Relaxed crystal structures

ZrTi5ON5 (Cm), no spin, relaxed in r2SCAN:
{"group": "Cm", "cell": {"a": 13.307, "b": 3.045, "c": 6.098, "beta": 103.3}, "sites": [["Zr", "2a", 0, 0, 0], ["Ti", "2a", -0.0079, 0, 0.497], ["Ti", "2a", 0.3393, 0, 0.6629], ["Ti", "2a", 0.6746, 0, 0.3183], ["Ti", "2a", 0.333, 0, 0.1693], ["Ti", "2a", 0.6711, 0, 0.8528], ["N", "2a", 0.172, 0, 0.0853], ["N", "2a", 0.8288, 0, 0.9103], ["N", "2a", 0.504, 0, 0.737], ["N", "2a", 0.5049, 0, 0.2676], ["O", "2a", 0.1694, 0, 0.5825], ["N", "2a", 0.834, 0, 0.4163]]}

ZrTi5N4 (C2/m), relaxed in revTPSS:
{"group": "C2/m", "cell": {"a": 13.036, "b": 3.058, "c": 6.162, "beta": 105.11}, "sites": [["Zr", "2a", 0, 0, 0], ["Ti", "2c", 0, 0, 0.5], ["Ti", "4i", 0.3263, 0, 0.6775], ["Ti", "4i", 0.3353, 0, 0.1497], ["N", "4i", 0.1741, 0, 0.0911], ["N", "4i", 0.4936, 0, 0.7296]]}
